Relaxed structures: C2/c ZnSiO3(100) on R-3c Al2O3(01-12)

1 cell of ZnSiO3(100) on 2 of Al2O3(01-12), with [001] along [01-1-1]; the film is strained by +4.3% and −3.2% in the plane and +0.0% along its normal. The learned potential PET-MAD placed the film on the substrate, for up to three pairs of terminations. DFT then relaxed up to 6 Å on each side of the interface, with the rest of the substrate held and the rest of the film rigid, and the same atoms of each slab alone.

The interface (40 Al, 108 O, 16 Si and 16 Zn atoms), relaxed in r2SCAN+rVV10:
180
Lattice="0 5.1145 0 -9.4981 0 0 0 0 48" pbc="T T F"
O -6.357 1.017 6.886
O -1.608 1.017 6.886
O -5.515 3.575 6.888
O -0.766 3.575 6.888
Al -4.884 0.123 7.295
Al -0.135 0.123 7.295
Al -6.988 2.68 7.295
Al -2.239 2.68 7.295
O -8.568 1.597 7.801
O -3.819 1.597 7.801
O -8.053 4.154 7.801
O -3.304 4.154 7.801
Al -7.141 0.474 8.576
Al -2.392 0.474 8.576
Al -9.48 3.032 8.577
Al -4.731 3.032 8.577
O -6.388 2.291 9.026
O -1.639 2.291 9.026
O -5.484 4.849 9.026
O -0.735 4.849 9.026
O -7.86 0.562 10.302
O -3.111 0.562 10.302
O -8.762 3.118 10.303
O -4.013 3.118 10.303
Al -7.122 2.348 10.688
Al -2.373 2.348 10.688
Al -4.75 4.905 10.689
Al -0.001 4.905 10.689
O -5.669 1.233 11.396
O -0.92 1.233 11.396
O -6.203 3.791 11.396
O -1.454 3.791 11.396
Al -7.124 0.119 12.104
Al -2.375 0.119 12.104
Al -4.749 2.676 12.104
Al 0 2.676 12.104
O -7.851 1.909 12.459
O -3.102 1.909 12.459
O -8.771 4.466 12.459
O -4.022 4.466 12.459
O -6.396 0.206 13.805
O -1.647 0.206 13.805
O -5.476 2.763 13.805
O -0.727 2.763 13.805
Al -7.124 1.996 14.16
Al -2.375 1.996 14.16
Al -4.749 4.553 14.16
Al 0 4.553 14.16
O -8.578 0.881 14.868
O -3.829 0.881 14.868
O -8.044 3.438 14.868
O -3.295 3.438 14.868
Al -4.749 2.323 15.576
Al 0 2.323 15.576
Al -7.124 4.881 15.576
Al -2.375 4.881 15.576
O -6.396 1.556 15.931
O -1.647 1.556 15.931
O -5.476 4.114 15.931
O -0.727 4.114 15.931
O -8.771 2.411 17.277
O -4.022 2.411 17.277
O -7.851 4.968 17.277
O -3.102 4.968 17.277
Al -7.124 1.643 17.632
Al -2.375 1.643 17.632
Al -4.749 4.201 17.632
Al 0 4.201 17.632
O -5.669 0.527 18.329
O -0.918 0.527 18.331
O -6.204 3.085 18.33
O -1.454 3.085 18.334
Al -9.497 1.97 19.043
Al -4.745 1.971 19.037
Al -7.128 4.518 19.044
Al -2.375 4.521 19.052
O -7.852 1.205 19.41
O -3.102 1.206 19.409
O -8.768 3.754 19.44
O -4.017 3.76 19.43
O -5.446 2.025 20.708
O -0.709 2.024 20.72
O -6.409 4.603 20.727
O -1.661 4.613 20.74
Al -7.088 1.278 21.076
Al -2.362 1.276 21.089
Al -4.765 3.83 21.15
Al -0.048 3.826 21.154
O -8.577 0.141 21.896
O -3.82 0.152 21.9
O -8.034 2.677 21.944
O -3.272 2.707 21.935
Al -4.754 1.643 22.544
Al -0.036 1.617 22.534
Al -7.079 4.244 22.539
Al -2.338 4.255 22.622
O -6.361 0.825 22.81
O -1.612 0.811 22.833
O -5.546 3.318 22.801
O -0.799 3.304 22.83
Zn -7.277 2.039 24.004
Zn -2.246 2.081 24.084
O -4.062 1.465 24.342
O -9.062 1.443 24.445
O -7.554 3.978 24.396
O -2.639 4.035 24.521
O -6.284 0.948 25.469
Si -4.931 1.884 25.61
O -5.279 3.463 25.559
Si -6.571 4.435 25.577
Si -0.106 1.373 25.966
Si -1.977 3.992 25.988
O -1.402 2.413 26.069
O -0.738 5.01 26.255
O -4.488 1.627 27.129
O -8.53 1.706 27.119
O -7.052 4.304 27.112
O -3.015 4.17 27.219
Zn -8.168 3.159 28.23
Zn -3.35 0.543 28.299
Zn -6.978 0.645 28.316
Zn -4.535 3.174 28.28
O -6.64 2.228 29.339
O -4.91 4.758 29.347
O -3.255 2.092 29.416
O -8.277 4.664 29.415
O -0.724 1.364 29.548
O -1.307 3.92 29.539
Si -1.832 2.462 30.028
Si -0.203 5.018 30.032
Si -6.59 2.221 30.989
Si -4.963 4.778 30.992
O -6.072 0.759 31.472
O -5.482 3.317 31.481
O -8.023 2.527 31.662
O -1.847 2.451 31.663
O -0.201 4.992 31.668
O -3.536 5.104 31.67
Zn -3.284 1.51 32.773
Zn -0.023 1.487 32.782
Zn -8.257 4.044 32.778
Zn -2.026 4.067 32.767
O -8.008 0.451 33.882
O -1.843 0.56 33.885
O -3.519 3.027 33.888
O -0.195 3.101 33.89
O -6.056 2.233 34.071
O -5.473 4.792 34.08
Si -6.58 0.774 34.56
Si -4.952 3.331 34.564
Si -1.841 0.534 35.52
Si -0.214 3.091 35.524
O -0.733 1.629 36.012
O -1.323 4.186 36.004
O -6.596 0.764 36.194
O -3.274 0.84 36.194
O -4.95 3.305 36.2
O -8.285 3.416 36.201
Zn -4.862 4.945 37.246
Zn -6.84 2.361 37.328
Zn -8.076 4.905 37.338
Zn -3.54 2.339 37.354
O -8.323 1.358 38.32
O -3.222 3.895 38.441
O -1.373 0.752 38.52
O -4.973 1.359 38.455
O -0.585 3.307 38.52
O -6.615 3.964 38.455
Si -1.754 4.363 38.977
Si -0.193 1.775 39.082
Si -5.053 1.323 40.099
Si -6.639 3.862 40.099
O -6.275 2.326 40.508
O -5.288 4.822 40.544
O -1.818 4.312 40.618
O -0.152 1.834 40.662
O -3.745 1.82 40.845
Zn -3.607 3.673 40.76
O -7.889 4.445 40.848
Zn -0.029 3.661 41.115

The strained slab of C2/c ZnSiO3(100) alone (48 O, 16 Si and 16 Zn atoms), relaxed in r2SCAN+rVV10:
80
Lattice="0 5.1145 0 -9.4981 0 0 0 0 30.24" pbc="T T F"
Zn -2.013 1.892 6.784
O -3.657 1.117 7.032
O -7.808 3.743 7.073
Zn -7.933 1.891 7.164
O -1.903 3.716 7.242
O -0.228 1.239 7.276
O -6.252 0.737 7.359
O -5.272 3.234 7.38
Si -4.902 1.699 7.795
Si -6.489 4.237 7.804
Si -1.853 3.769 8.823
Si -0.296 1.179 8.915
O -4.907 1.602 9.437
O -8.326 1.655 9.446
O -1.472 2.228 9.377
O -6.557 4.196 9.446
O -0.66 4.785 9.369
O -3.211 4.199 9.595
Zn -7.998 3.206 10.53
Zn -3.465 0.664 10.563
Zn -4.7 3.199 10.582
Zn -6.682 0.597 10.674
O -3.262 2.141 11.732
O -6.596 2.252 11.691
O -8.254 4.704 11.69
O -4.951 4.81 11.699
O -0.707 1.361 11.892
O -1.29 3.917 11.883
Si -1.815 2.459 12.372
Si -0.187 5.015 12.376
Si -6.573 2.219 13.332
Si -4.946 4.775 13.336
O -6.055 0.756 13.816
O -5.465 3.314 13.824
O -1.83 2.449 14.006
O -8.007 2.525 14.006
O -0.184 4.99 14.012
O -3.519 5.101 14.013
Zn -3.267 1.507 15.117
Zn -0.006 1.484 15.126
Zn -8.24 4.041 15.122
Zn -2.009 4.065 15.111
O -7.991 0.448 16.226
O -1.826 0.557 16.228
O -3.502 3.025 16.232
O -0.178 3.099 16.233
O -6.04 2.23 16.415
O -5.456 4.789 16.424
Si -6.564 0.772 16.904
Si -4.936 3.328 16.907
Si -1.824 0.531 17.864
Si -0.197 3.088 17.867
O -1.306 4.184 18.348
O -0.716 1.627 18.356
O -6.579 0.761 18.538
O -3.257 0.838 18.537
O -4.933 3.303 18.543
O -8.268 3.414 18.545
Zn -4.845 4.942 19.589
Zn -3.523 2.336 19.698
Zn -6.823 2.358 19.671
Zn -8.059 4.903 19.682
O -8.306 1.355 20.663
O -4.956 1.356 20.798
O -3.205 3.892 20.785
O -6.598 3.961 20.799
O -1.356 0.749 20.864
O -0.568 3.304 20.863
Si -1.737 4.36 21.321
Si -0.176 1.773 21.426
Si -5.036 1.321 22.442
Si -6.622 3.859 22.443
O -6.258 2.323 22.852
O -5.272 4.819 22.888
O -0.135 1.831 23.005
O -1.801 4.31 22.961
Zn -3.59 3.67 23.104
O -3.728 1.817 23.189
O -7.872 4.442 23.192
Zn -0.013 3.659 23.459
